Relaxed point defects in W2Se7Ga3 (P-6)

Each is one defect in a periodic cell, named by the atoms that it adds and removes. Nearby atoms may have rearranged, and its site needn't be the most stable one. Unless it was free, the lattice is the bulk crystal's, which may come from another functional.

Ga in place of one Se atom (Ga19Se41W12, charge +2, atomic moments summing to 0.6 μB), relaxed in r2SCAN+rVV10:
72
Lattice="9.8391 5.6806 0 0 11.3613 0 0 0 15.1721" pbc="T T T"
W 1.793 2.817 0.017
W 0.182 5.664 0.016
W 3.456 5.651 0.017
W 6.741 5.663 0.016
W 1.816 8.491 0.017
W 5.083 8.482 0.027
W 8.356 8.514 0.02
W 3.461 11.345 0.018
W 0.166 11.357 0.015
W 6.745 11.355 0.023
W 5.106 14.191 0.015
W 8.379 14.181 0.014
Se 0.147 1.884 1.688
Se 1.816 4.709 1.688
Se 5.107 4.723 1.689
Se 3.441 7.535 1.693
Se 6.732 7.548 1.697
Se 0.174 7.552 1.692
Se 1.801 10.394 1.678
Se 5.114 10.383 1.698
Se 8.387 10.409 1.693
Se 6.741 13.248 1.688
Se 3.453 13.261 1.684
Se 8.377 16.07 1.685
Ga 3.419 11.373 3.707
Se 4.213 3.706 5.219
Se 0.929 5.685 5.162
Se 7.472 5.681 5.159
Se 7.444 9.49 5.228
Se 0.969 1.857 5.269
Se 4.215 7.65 5.26
Se 0.966 9.49 5.252
Se 7.428 13.216 5.251
Ga 2.02 3.812 6.348
Ga 5.319 5.664 6.341
Ga 8.547 7.555 6.346
Ga 8.547 15.176 6.348
Ga 2.008 7.553 6.368
Ga 2.125 11.355 6.442
Ga 8.608 11.352 6.357
Ga 5.321 9.488 6.482
Ga 5.261 13.189 6.454
Ga 2.01 3.824 8.78
Ga 5.303 5.679 8.779
Ga 1.999 7.559 8.798
Ga 8.561 7.571 8.783
Ga 8.614 11.361 8.789
Ga 8.569 15.177 8.783
Ga 5.29 9.525 8.936
Ga 2.083 11.363 8.907
Ga 5.281 13.24 8.915
Se 0.922 1.91 9.903
Se 4.188 3.813 9.947
Se 7.471 5.69 9.941
Se 4.202 7.567 9.919
Se 0.917 9.465 9.931
Se 7.516 13.26 9.922
Se 0.927 5.685 9.982
Se 7.514 9.473 9.953
Se 4.212 11.378 10.112
Se 0.156 1.88 13.516
Se 1.819 4.703 13.515
Se 5.106 4.719 13.513
Se 3.45 7.547 13.521
Se 0.18 7.554 13.51
Se 6.727 7.557 13.515
Se 1.823 10.402 13.525
Se 5.102 10.385 13.537
Se 8.378 10.406 13.517
Se 3.453 13.236 13.523
Se 6.733 13.236 13.518
Se 8.382 16.073 13.512

Ga in place of one Se atom (Ga19Se41W12, charge -2, atomic moments summing to 0.6 μB), loosely relaxed in r2SCAN+rVV10:
72
Lattice="9.8391 5.6806 0 0 11.3613 0 0 0 15.1721" pbc="T T T"
W 1.62 2.853 0.038
W 4.896 2.869 0.046
W 3.265 5.701 0.038
W 6.552 5.703 0.039
W 9.825 5.708 0.039
W 4.9 8.549 0.044
W 1.619 8.551 0.04
W 8.176 8.552 0.04
W 9.833 11.388 0.038
W 8.184 14.214 0.042
W 3.283 11.384 0.052
W 6.532 11.381 0.052
Se 3.265 1.916 1.731
Se 1.631 4.744 1.709
Se 8.192 4.746 1.711
Se 4.912 4.769 1.711
Se 3.252 7.597 1.712
Se 6.545 7.596 1.719
Se 9.81 7.599 1.711
Se 1.631 10.447 1.717
Se 4.903 10.438 1.749
Se 8.194 10.447 1.714
Se 6.532 13.28 1.722
Se 9.828 13.276 1.718
Ga 4.411 11.36 4.915
Se 1.056 1.898 5.222
Se 4.376 3.834 5.21
Se 4.395 7.468 5.206
Se 1.056 9.386 5.197
Se 7.723 9.393 5.221
Se 7.758 13.257 5.205
Se 1.106 5.642 5.258
Se 7.666 5.653 5.294
Ga 5.403 9.561 6.13
Ga 2.346 11.32 6.118
Ga 5.442 13.134 6.137
Ga 2.219 7.554 6.337
Ga 8.738 11.323 6.346
Ga 2.216 3.733 6.354
Ga 5.458 5.653 6.404
Ga 8.778 7.564 6.403
Ga 8.789 15.106 6.4
Ga 5.485 9.441 8.61
Ga 2.203 11.339 8.606
Ga 5.495 13.254 8.619
Ga 2.217 3.756 8.787
Ga 5.466 5.654 8.827
Ga 2.214 7.557 8.774
Ga 8.771 7.561 8.823
Ga 8.748 11.342 8.781
Ga 8.78 15.114 8.826
Se 4.396 11.349 9.807
Se 1.14 1.856 9.923
Se 4.392 3.738 9.945
Se 1.107 5.658 9.918
Se 4.393 7.575 9.927
Se 1.14 9.448 9.927
Se 7.643 9.455 9.922
Se 7.656 13.224 9.937
Se 7.665 5.656 9.965
Se 3.269 1.91 13.538
Se 1.631 4.744 13.537
Se 8.193 4.743 13.542
Se 4.912 4.761 13.539
Se 3.259 7.601 13.542
Se 6.539 7.6 13.537
Se 9.812 7.6 13.537
Se 1.638 10.45 13.544
Se 4.909 10.433 13.538
Se 8.183 10.451 13.543
Se 6.532 13.273 13.548
Se 9.826 13.279 13.532

W in place of one Ga atom (Ga17Se42W13, charge +1, atomic moments summing to 1.7 μB), loosely relaxed in r2SCAN+rVV10:
72
Lattice="9.8391 5.6806 0 0 11.3613 0 0 0 15.1721" pbc="T T T"
W 1.637 2.832 0
W 4.91 2.849 0.001
W 0.008 5.684 0
W 3.279 5.682 0.001
W 6.567 5.684 0
W 9.838 5.682 -0.001
W 1.631 8.528 0
W 4.916 8.514 -0.001
W 8.191 8.529 -0.001
W 3.287 11.364 0
W 6.557 11.362 0
W 8.196 14.193 0
Se 3.28 1.894 1.678
Se 1.646 4.723 1.669
Se 4.926 4.746 1.67
Se -0.001 7.574 1.677
Se 3.268 7.575 1.669
Se 6.559 7.576 1.676
Se 9.826 7.576 1.668
Se 1.645 10.425 1.669
Se 4.924 10.404 1.67
Se 8.206 10.426 1.668
Se 6.546 13.257 1.669
Se 8.205 16.084 1.669
Se 1.087 1.951 5.19
Se 4.384 3.803 5.214
Se 1.088 5.676 5.206
Se 7.649 5.685 5.211
Se 4.389 7.572 5.218
Se 1.037 9.359 5.187
Se 7.665 9.47 5.183
Se 4.445 11.379 5.2
Se 7.652 13.252 5.214
W 2.175 11.322 6.024
Ga 2.24 3.861 6.414
Ga 5.478 5.686 6.389
Ga 2.242 7.488 6.422
Ga 8.671 7.581 6.402
Ga 5.531 9.4 6.408
Ga 8.744 11.355 6.389
Ga 5.502 13.341 6.422
Ga 8.656 15.154 6.424
Ga 2.183 11.35 8.618
Ga 2.19 3.789 8.846
Ga 5.473 5.68 8.827
Ga 8.743 7.583 8.837
Ga 5.484 9.471 8.841
Ga 8.749 11.361 8.826
Ga 2.19 7.562 8.851
Ga 5.476 13.259 8.853
Ga 8.742 15.145 8.855
Se 1.118 1.851 9.892
Se 1.112 9.486 9.908
Se 4.33 11.361 9.895
Se 4.376 3.789 9.979
Se 1.088 5.675 9.983
Se 7.651 5.688 9.974
Se 4.387 7.573 9.969
Se 7.661 9.47 9.983
Se 7.663 13.245 9.988
Se 3.279 1.894 13.495
Se 1.646 4.723 13.503
Se 4.926 4.745 13.504
Se 0 7.575 13.495
Se 3.267 7.576 13.504
Se 6.559 7.575 13.495
Se 9.828 7.576 13.5
Se 1.645 10.424 13.502
Se 4.924 10.406 13.501
Se 8.206 10.427 13.503
Se 6.545 13.257 13.505
Se 8.205 16.084 13.503

W in place of one Ga atom (Ga17Se42W13, charge -1, atomic moments summing to 1.5 μB), loosely relaxed in r2SCAN+rVV10:
72
Lattice="9.8391 5.6806 0 0 11.3613 0 0 0 15.1721" pbc="T T T"
W 1.633 2.83 0
W 4.908 2.847 0.002
W 0.005 5.682 0.001
W 3.276 5.679 0.003
W 6.565 5.682 0.001
W 1.628 8.527 0
W 6.556 11.36 -0.001
W 8.193 14.191 0.001
Se 3.276 1.891 1.679
Se 1.642 4.72 1.673
Se 4.924 4.743 1.675
Se 3.265 7.575 1.672
Se 6.557 7.574 1.677
Se 9.822 7.572 1.664
Se 1.642 10.424 1.668
Se 4.921 10.4 1.667
Se 8.203 10.423 1.672
Se 6.544 13.253 1.672
Se 9.837 13.253 1.679
Se 8.204 16.083 1.671
Se 0.985 2.014 5.116
Se 1.091 5.67 5.241
Se 1.092 9.392 5.215
Se 4.468 11.302 5.178
Se 7.667 13.247 5.238
Se 4.375 3.763 5.277
Se 7.655 5.687 5.259
Se 4.401 7.562 5.256
Se 7.666 9.461 5.252
W 2.164 11.408 5.99
Ga 2.171 3.795 6.407
Ga 5.471 5.655 6.404
Ga 2.212 7.541 6.392
Ga 8.743 7.57 6.419
Ga 5.488 9.446 6.414
Ga 8.748 11.349 6.394
Ga 5.506 13.221 6.403
Ga 8.747 15.137 6.386
Ga 2.198 11.356 8.509
Ga 2.182 3.781 8.84
Ga 5.478 5.692 8.831
Ga 2.186 7.584 8.82
Ga 8.798 7.585 8.845
Ga 5.449 9.517 8.837
Ga 8.749 11.37 8.831
Ga 5.476 13.255 8.837
Ga 8.753 15.147 8.817
Se 1.141 1.862 9.946
Se 1.115 9.505 9.892
Se 4.337 11.389 9.946
Se 4.383 3.802 9.979
Se 1.091 5.688 9.984
Se 7.663 5.693 9.969
Se 4.384 7.587 9.967
Se 7.653 9.47 9.966
Se 7.667 13.254 9.995
Se 3.277 1.893 13.493
Se 1.644 4.721 13.502
Se 4.923 4.743 13.504
Se 3.263 7.572 13.502
Se 6.557 7.572 13.492
Se 9.824 7.575 13.498
Se 1.644 10.422 13.498
Se 4.923 10.403 13.498
Se 8.204 10.425 13.5
Se 6.543 13.255 13.504
Se 9.836 13.253 13.494
Se 8.201 16.08 13.501
W 9.835 5.679 15.168
W 4.913 8.511 15.17
W 8.187 8.528 15.17
W 3.284 11.362 15.169

W in place of one Ga atom (Ga17Se42W13, charge -3), loosely relaxed in r2SCAN+rVV10:
72
Lattice="9.8391 5.6806 0 0 11.3613 0 0 0 15.1721" pbc="T T T"
Se 1.638 4.58 1.647
Se 4.919 4.601 1.644
Se 3.267 7.432 1.64
Se 6.548 7.44 1.643
Se 9.829 7.441 1.64
Se 4.912 10.231 1.586
Se 1.652 10.293 1.646
Se 8.193 10.284 1.649
Se 3.263 13.115 1.633
Se 6.542 13.113 1.642
Se 9.833 13.123 1.655
Se 8.203 15.95 1.651
Se 4.578 11.631 4.204
Se 0.977 5.822 5.234
Se 7.619 5.822 5.307
Se 4.325 7.696 5.328
Se 1.194 1.969 5.419
Se 4.365 3.967 5.369
Se 1.15 9.687 5.435
Se 7.426 13.373 5.419
Se 7.484 9.599 5.458
W 2.958 11.507 5.843
Ga 2.139 3.99 6.398
Ga 2.12 7.662 6.396
Ga 8.737 7.749 6.393
Ga 8.625 11.496 6.401
Ga 8.684 15.238 6.404
Ga 5.429 5.851 6.472
Ga 4.793 13.158 6.639
Ga 4.655 9.819 6.689
Ga 2.567 11.507 8.431
Ga 2.227 3.942 8.838
Ga 2.241 7.681 8.843
Ga 8.86 7.671 8.817
Ga 8.801 11.502 8.839
Ga 8.831 15.275 8.831
Ga 5.509 5.825 8.907
Ga 5.525 9.592 8.94
Ga 5.558 13.394 8.945
Se 1.249 1.934 9.847
Se 1.224 9.676 9.824
Se 1.12 5.814 10.043
Se 7.727 5.804 10.013
Se 7.756 9.558 9.997
Se 4.387 3.958 10.062
Se 4.401 7.666 10.098
Se 4.459 11.502 10.146
Se 7.778 13.399 10.071
Se 6.564 7.427 13.449
Se 3.273 13.125 13.444
Se 1.633 4.591 13.464
Se 4.926 4.609 13.48
Se 3.243 7.424 13.461
Se 9.82 7.435 13.46
Se 1.634 10.282 13.462
Se 4.923 10.257 13.452
Se 8.206 10.29 13.473
Se 6.541 13.119 13.469
Se 9.829 13.12 13.47
Se 8.201 15.944 13.472
W 1.629 2.699 15.125
W 3.267 5.539 15.143
W 6.567 5.546 15.147
W 4.906 8.349 15.11
W 1.627 8.391 15.145
W 8.185 8.39 15.139
W 3.278 11.229 15.12
W 6.555 11.221 15.134
W 4.902 14.066 15.139
W 8.188 14.059 15.146
W 9.836 16.904 15.142
W 0.001 5.547 15.15

W in place of one Ga atom (Ga17Se42W13, charge -2, atomic moments summing to 0.9 μB), loosely relaxed in r2SCAN+rVV10:
72
Lattice="9.8391 5.6806 0 0 11.3613 0 0 0 15.1721" pbc="T T T"
Se 4.918 4.576 1.647
Se 3.265 7.406 1.643
Se 6.546 7.412 1.646
Se 9.823 7.412 1.649
Se 4.91 10.208 1.592
Se 1.645 10.26 1.648
Se 3.263 13.091 1.639
Se 6.542 13.087 1.647
Se 1.635 4.556 1.654
Se 8.191 10.256 1.653
Se 9.831 13.096 1.658
Se 8.199 15.923 1.656
Se 4.72 11.529 4.326
Se 0.952 5.845 5.217
Se 4.344 4.013 5.338
Se 7.637 5.851 5.283
Se 4.314 7.698 5.329
Se 1.206 1.996 5.384
Se 7.48 9.606 5.447
Se 1.145 9.71 5.424
Se 7.435 13.413 5.413
W 2.97 11.534 5.839
Ga 2.135 4.03 6.4
Ga 2.11 7.669 6.399
Ga 8.738 7.762 6.415
Ga 8.609 11.512 6.413
Ga 8.675 15.29 6.432
Ga 5.464 5.865 6.471
Ga 4.78 9.79 6.622
Ga 4.929 13.278 6.579
Ga 2.53 11.529 8.399
Ga 2.204 3.973 8.838
Ga 2.209 7.706 8.837
Ga 8.858 7.695 8.836
Ga 8.78 11.538 8.85
Ga 5.514 5.85 8.902
Ga 5.523 9.653 8.929
Ga 5.535 13.428 8.943
Ga 8.804 15.322 8.854
Se 1.256 1.955 9.836
Se 1.213 9.71 9.805
Se 4.369 3.99 10.04
Se 1.105 5.842 10.039
Se 7.711 5.846 10.036
Se 4.388 7.717 10.036
Se 7.743 9.587 9.99
Se 4.424 11.54 10.108
Se 7.752 13.436 10.069
Se 1.63 4.561 13.473
Se 4.922 4.579 13.486
Se 3.245 7.397 13.466
Se 6.561 7.402 13.457
Se 9.82 7.408 13.469
Se 4.918 10.233 13.458
Se 1.632 10.255 13.469
Se 8.204 10.261 13.48
Se 3.269 13.098 13.459
Se 6.54 13.091 13.476
Se 9.827 13.092 13.475
Se 8.199 15.917 13.476
W 1.623 2.672 15.139
W 3.265 5.512 15.148
W 4.905 8.326 15.117
W 1.625 8.363 15.148
W 8.185 8.363 15.146
W 3.274 11.2 15.129
W 6.554 11.194 15.139
W 4.903 14.04 15.146
W 9.832 16.877 15.148
W 6.564 5.518 15.15
W 9.837 11.2 15.156
W 8.186 14.032 15.151

W in place of one Se atom (Ga18Se41W13, charge -2, atomic moments summing to 1.7 μB), relaxed in r2SCAN+rVV10:
72
Lattice="9.8391 5.6806 0 0 11.3613 0 0 0 15.1721" pbc="T T T"
W 8.236 8.638 0.002
W 0.247 11.141 -0.001
W 0.137 5.638 0.083
W 3.417 5.613 0.132
W 5.093 8.439 0.101
W 1.817 8.478 0.08
W 3.434 11.297 0.078
W 6.733 11.344 0.078
W 5.041 14.159 0.131
W 8.339 14.181 0.102
W 1.665 2.72 0.163
W 6.729 5.645 0.153
W 9.421 7.196 1.695
Se 5.091 10.365 1.742
Se 1.732 4.627 1.789
Se 5.064 4.686 1.809
Se 0.163 7.531 1.756
Se 3.424 7.517 1.777
Se 1.846 10.349 1.766
Se 8.358 10.42 1.77
Se 3.355 13.178 1.787
Se 6.693 13.215 1.775
Se 8.401 16.086 1.839
Se 6.766 7.54 1.858
Se 0.456 1.902 4.024
Se 4.235 3.783 5.232
Se 7.372 5.647 5.21
Se 7.388 9.554 5.22
Se 4.222 11.468 5.208
Se 7.594 13.275 5.227
Se 1.002 5.547 5.306
Se 4.199 7.623 5.268
Se 0.988 9.647 5.294
Ga 8.735 7.58 5.98
Ga 1.973 12.006 6.258
Ga 8.637 15.209 6.337
Ga 2.052 3.37 6.367
Ga 5.239 5.693 6.404
Ga 1.982 7.617 6.355
Ga 5.233 9.567 6.389
Ga 8.639 11.35 6.351
Ga 5.394 13.291 6.352
Ga 8.763 7.629 8.526
Ga 2.078 11.447 8.702
Ga 2.101 3.844 8.788
Ga 5.332 5.723 8.82
Ga 2.034 7.626 8.791
Ga 5.31 9.545 8.806
Ga 8.654 11.405 8.778
Ga 5.367 13.308 8.805
Ga 8.635 15.186 8.76
Se 7.584 5.79 9.805
Se 7.565 9.449 9.801
Se 0.952 1.956 9.944
Se 4.234 7.63 9.944
Se 0.966 9.534 9.917
Se 7.562 13.293 9.94
Se 4.299 3.824 10.008
Se 0.975 5.74 9.976
Se 4.264 11.438 9.977
Se 1.914 10.312 13.473
Se 8.365 10.495 13.476
Se 0.076 1.81 13.616
Se 1.783 4.623 13.638
Se 0.147 7.546 13.598
Se 3.441 7.482 13.612
Se 6.683 7.49 13.57
Se 5.097 10.347 13.601
Se 3.37 13.229 13.634
Se 6.674 13.246 13.61
Se 8.315 16.034 13.574
Se 5.075 4.692 13.656

W in place of one Se atom (Ga18Se41W13, charge -4), loosely relaxed in r2SCAN+rVV10:
72
Lattice="9.8391 5.6806 0 0 11.3613 0 0 0 15.1721" pbc="T T T"
W 3.402 5.601 0.049
W 6.679 5.638 0.034
W 5.012 8.359 0.027
W 3.468 11.314 0.027
W 5.11 14.062 0.031
W 0.168 5.619 0.11
W 1.767 8.473 0.076
W 6.751 11.273 0.056
W 0.145 11.373 0.099
W 8.351 14.146 0.083
W 0.135 2.484 1.412
Se 5.082 4.629 1.695
Se 3.38 7.488 1.737
Se 5.071 10.293 1.687
Se 1.795 10.43 1.726
Se 6.73 13.162 1.744
Se 8.358 16.103 1.74
Se 1.816 4.605 1.765
Se 0.147 7.535 1.773
Se 6.597 7.452 1.773
Se 8.367 10.282 1.77
Se 3.529 13.136 1.763
Se 0.376 1.783 3.675
Se 7.416 9.669 5.209
Se 4.28 11.428 5.234
Se 4.057 3.773 5.299
Se 0.972 5.72 5.283
Se 7.475 5.839 5.306
Se 4.215 7.659 5.289
Se 0.986 9.723 5.32
Se 7.547 13.437 5.268
Ga 9.104 8.007 6.037
Ga 8.623 11.489 6.324
Ga 1.676 3.19 6.374
Ga 5.265 5.687 6.363
Ga 1.979 7.7 6.35
Ga 5.301 9.568 6.418
Ga 2.077 11.887 6.371
Ga 5.33 13.335 6.354
Ga 8.627 15.355 6.392
Ga 8.747 7.55 8.572
Ga 2.016 3.686 8.76
Ga 5.304 5.689 8.789
Ga 2.02 7.621 8.789
Ga 5.359 9.528 8.835
Ga 2.124 11.336 8.805
Ga 8.63 11.396 8.754
Ga 5.347 13.281 8.806
Ga 8.632 15.213 8.821
Se 0.972 5.677 9.905
Se 7.486 5.736 9.908
Se 4.231 7.611 9.931
Se 7.593 9.457 9.858
Se 7.548 13.291 9.932
Se 4.23 3.8 9.956
Se 0.944 9.448 10.032
Se 4.338 11.398 10.047
Se 0.961 1.844 10.056
Se 6.549 7.402 13.377
Se 3.574 13.1 13.385
Se 1.789 4.687 13.538
Se 3.347 7.493 13.545
Se 8.375 10.369 13.548
Se 5.062 4.632 13.559
Se 0.143 7.506 13.595
Se 5.096 10.296 13.563
Se 1.762 10.392 13.577
Se 6.77 13.163 13.554
Se 8.378 16.052 13.578
Se 0.132 1.951 13.713
W 2.115 2.752 15.142
W 7.991 8.42 15.137

W in place of one Se atom (Ga18Se41W13, charge +1, atomic moments summing to 0.9 μB), loosely relaxed in r2SCAN+rVV10:
72
Lattice="9.8391 5.6806 0 0 11.3613 0 0 0 15.1721" pbc="T T T"
W 0.026 5.676 0.038
W 3.279 5.716 0.014
W 6.551 5.671 0.035
W 9.813 5.672 0.016
W 4.908 8.531 0.033
W 8.197 8.525 0.03
W 1.639 8.561 0.037
W 6.59 11.35 0.014
W 8.179 14.193 0.043
Se 0.037 1.88 1.675
Se 1.706 4.675 1.684
Se 4.874 4.709 1.688
Se 0.008 7.582 1.715
Se 3.264 7.597 1.706
Se 6.555 7.574 1.711
Se 8.228 10.416 1.706
Se 1.664 10.51 1.699
Se 4.917 10.46 1.679
Se 6.483 13.234 1.689
Se 8.189 16.083 1.708
W 3.28 13.214 1.754
Se 1.12 1.891 5.195
Se 4.359 3.765 5.203
Se 1.091 5.682 5.198
Se 7.652 5.681 5.198
Se 4.378 7.572 5.199
Se 1.094 9.463 5.203
Se 7.652 9.466 5.191
Se 4.36 11.385 5.202
Se 7.658 13.254 5.201
Ga 5.469 5.68 6.34
Ga 2.188 7.573 6.348
Ga 8.745 7.575 6.335
Ga 5.47 9.468 6.337
Ga 8.747 11.36 6.348
Ga 2.179 3.794 6.36
Ga 2.181 11.356 6.363
Ga 5.479 13.258 6.363
Ga 8.748 15.15 6.351
Ga 2.18 3.783 8.794
Ga 5.464 5.668 8.776
Ga 2.186 7.577 8.78
Ga 8.751 7.572 8.774
Ga 5.465 9.471 8.775
Ga 2.184 11.361 8.797
Ga 8.742 11.361 8.781
Ga 5.471 13.253 8.795
Ga 8.747 15.149 8.785
Se 1.088 1.89 9.936
Se 4.37 3.782 9.932
Se 1.089 5.684 9.928
Se 7.648 5.684 9.921
Se 4.38 7.569 9.915
Se 1.091 9.461 9.933
Se 7.65 9.46 9.92
Se 4.374 11.357 9.932
Se 7.66 13.253 9.936
Se 3.278 1.9 13.357
Se 1.656 4.753 13.514
Se 4.914 4.774 13.504
Se 3.266 7.617 13.527
Se 6.553 7.571 13.54
Se 9.803 7.553 13.517
Se 1.607 10.425 13.499
Se 4.967 10.405 13.506
Se 8.243 10.411 13.532
Se 6.564 13.235 13.526
Se 8.172 16.064 13.532
Se 0.002 7.581 13.552
W 1.721 2.783 15.141
W 4.83 2.818 15.146
W 3.281 11.431 15.124

W in place of one Se atom (Ga18Se41W13, charge -1, atomic moments summing to 0.8 μB), loosely relaxed in r2SCAN+rVV10:
72
Lattice="9.8391 5.6806 0 0 11.3613 0 0 0 15.1721" pbc="T T T"
W 1.598 2.679 0.135
W 0.113 5.618 0.07
W 3.386 5.584 0.116
W 6.677 5.631 0.116
W 5.048 8.436 0.084
W 1.754 8.458 0.068
W 3.412 11.282 0.068
W 6.691 11.293 0.068
W 5.006 14.141 0.116
W 8.318 14.157 0.082
Se 5.053 10.342 1.743
Se 8.34 10.346 1.734
Se 1.786 10.358 1.726
Se 1.702 4.599 1.765
Se 5.031 4.665 1.794
W 9.328 7.132 1.819
Se 0.121 7.509 1.753
Se 3.377 7.503 1.756
Se 6.709 7.513 1.831
Se 3.314 13.162 1.769
Se 6.667 13.183 1.754
Se 8.347 16.082 1.816
Se 0.511 1.954 3.995
Se 7.444 5.709 5.236
Se 7.407 9.623 5.211
Se 4.273 11.489 5.217
Se 7.635 13.338 5.216
Se 4.247 3.8 5.256
Se 1.042 5.553 5.32
Se 4.231 7.645 5.257
Se 1.041 9.696 5.313
Ga 8.764 7.694 5.996
Ga 8.671 11.411 6.348
Ga 2.072 11.947 6.341
Ga 2.075 3.368 6.422
Ga 5.282 5.727 6.403
Ga 2.029 7.633 6.371
Ga 5.263 9.582 6.398
Ga 5.443 13.319 6.361
Ga 8.685 15.252 6.357
Ga 8.792 7.649 8.545
Ga 2.128 3.837 8.835
Ga 5.358 5.746 8.82
Ga 2.07 7.641 8.81
Ga 5.349 9.555 8.816
Ga 2.137 11.446 8.771
Ga 8.683 11.43 8.777
Ga 5.419 13.317 8.814
Ga 8.682 15.208 8.778
Se 7.609 5.808 9.807
Se 7.607 9.47 9.807
Se 0.979 1.956 9.968
Se 4.338 3.836 10.005
Se 1.005 5.747 9.977
Se 4.268 7.647 9.96
Se 1.007 9.54 9.952
Se 4.326 11.448 10.008
Se 7.608 13.318 9.956
Se 0.057 1.807 13.521
Se 6.629 7.476 13.542
Se 1.862 10.308 13.488
Se 8.334 10.439 13.488
Se 1.749 4.595 13.626
Se 5.031 4.664 13.627
Se 0.105 7.52 13.574
Se 3.391 7.468 13.604
Se 5.06 10.326 13.577
Se 3.333 13.21 13.628
Se 6.647 13.209 13.605
Se 8.282 16.02 13.556
W 8.238 8.522 15.149
W 0.183 11.226 15.144

W in place of one Se atom (Ga18Se41W13, charge -3, atomic moments summing to 0.7 μB), loosely relaxed in r2SCAN+rVV10:
72
Lattice="9.8391 5.6806 0 0 11.3613 0 0 0 15.1721" pbc="T T T"
W 6.697 5.635 0.036
W 5.031 8.376 0.028
W 3.48 11.31 0.036
W 5.122 14.071 0.034
W 0.189 5.613 0.113
W 3.42 5.602 0.052
W 1.78 8.477 0.083
W 6.76 11.267 0.056
W 0.156 11.383 0.115
W 8.368 14.145 0.089
W 0.135 2.486 1.458
Se 5.098 4.634 1.699
Se 3.4 7.493 1.735
Se 5.087 10.297 1.694
Se 1.808 10.433 1.737
Se 6.742 13.159 1.742
Se 8.369 16.102 1.75
Se 1.833 4.61 1.775
Se 0.163 7.528 1.779
Se 6.618 7.456 1.767
Se 8.386 10.278 1.776
Se 3.541 13.141 1.757
Se 0.442 1.858 3.75
Se 7.409 9.635 5.211
Se 4.262 11.427 5.226
Se 7.549 13.404 5.246
Se 4.077 3.772 5.287
Se 0.961 5.64 5.283
Se 7.474 5.807 5.295
Se 4.203 7.641 5.268
Se 0.981 9.696 5.31
Ga 8.969 7.862 6.053
Ga 1.976 7.648 6.344
Ga 8.612 11.461 6.327
Ga 2.061 11.851 6.348
Ga 5.339 13.328 6.345
Ga 1.732 3.157 6.354
Ga 5.252 5.693 6.372
Ga 5.285 9.552 6.405
Ga 8.625 15.31 6.385
Ga 8.709 7.604 8.61
Ga 1.993 3.738 8.744
Ga 5.298 5.708 8.796
Ga 2.014 7.621 8.78
Ga 5.325 9.535 8.822
Ga 2.077 11.391 8.792
Ga 8.603 11.42 8.759
Ga 5.335 13.302 8.792
Ga 8.62 15.214 8.811
Se 4.208 3.815 9.939
Se 0.946 5.701 9.91
Se 7.497 5.759 9.892
Se 4.215 7.622 9.933
Se 7.551 9.484 9.868
Se 7.526 13.309 9.939
Se 0.931 1.885 10.037
Se 0.946 9.478 9.99
Se 4.287 11.42 10.006
Se 6.565 7.405 13.383
Se 3.576 13.105 13.407
Se 1.805 4.687 13.54
Se 8.392 10.367 13.547
Se 5.076 4.636 13.559
Se 0.159 7.504 13.602
Se 3.362 7.499 13.552
Se 5.106 10.306 13.559
Se 1.769 10.395 13.59
Se 6.782 13.164 13.562
Se 8.398 16.053 13.586
Se 0.145 1.939 13.695
W 8.022 8.42 15.129
W 2.099 2.763 15.154

W in place of one Se atom (Ga18Se41W13, charge -5, atomic moments summing to 0.9 μB), loosely relaxed in r2SCAN+rVV10:
72
Lattice="9.8391 5.6806 0 0 11.3613 0 0 0 15.1721" pbc="T T T"
W 3.418 5.571 0.042
W 6.677 5.663 0.02
W 5.037 8.347 0.013
W 6.753 11.246 0.04
W 3.487 11.339 0.012
W 5.11 14.044 0.019
W 0.159 5.727 0.077
W 1.763 8.466 0.056
W 0.161 11.36 0.086
W 8.386 14.141 0.061
W 0.151 2.398 1.399
Se 1.787 4.569 1.714
Se 5.094 4.615 1.686
Se 3.388 7.469 1.711
Se 5.078 10.281 1.672
Se 8.387 10.253 1.719
Se 1.816 10.419 1.71
Se 6.754 13.147 1.712
Se 8.362 16.098 1.719
Se 6.598 7.448 1.794
Se 0.16 7.572 1.796
Se 3.564 13.12 1.798
Se 0.354 1.76 3.719
Se 7.421 9.691 5.22
Se 4.004 3.782 5.308
Se 0.941 5.816 5.262
Se 7.415 5.828 5.329
Se 4.201 7.656 5.325
Se 4.275 11.428 5.27
Se 7.51 13.456 5.295
Se 0.965 9.776 5.352
Ga 9.154 8.099 6.024
Ga 8.621 11.53 6.327
Ga 5.23 5.662 6.385
Ga 1.946 7.742 6.354
Ga 5.313 9.56 6.428
Ga 2.106 11.905 6.43
Ga 5.296 13.372 6.371
Ga 8.596 15.375 6.401
Ga 1.678 3.186 6.469
Ga 8.736 7.548 8.531
Ga 2.047 3.709 8.813
Ga 5.281 5.686 8.807
Ga 2.001 7.638 8.788
Ga 5.364 9.529 8.837
Ga 2.112 11.322 8.829
Ga 8.632 11.403 8.753
Ga 5.322 13.306 8.819
Ga 8.615 15.221 8.822
Se 7.602 9.447 9.843
Se 0.967 5.696 9.927
Se 7.476 5.749 9.902
Se 4.216 7.624 9.932
Se 7.53 13.293 9.927
Se 0.94 1.843 10.043
Se 4.244 3.812 10.026
Se 4.336 11.401 10.047
Se 0.918 9.454 10.051
Se 6.554 7.401 13.33
Se 3.6 13.089 13.328
Se 0.157 7.547 13.523
Se 3.361 7.466 13.543
Se 1.78 4.64 13.567
Se 5.07 4.619 13.551
Se 5.104 10.284 13.551
Se 8.394 10.332 13.555
Se 1.79 10.384 13.559
Se 6.782 13.148 13.55
Se 8.374 16.054 13.563
Se 0.154 1.926 13.695
W 2.154 2.647 15.14
W 8.004 8.346 15.13
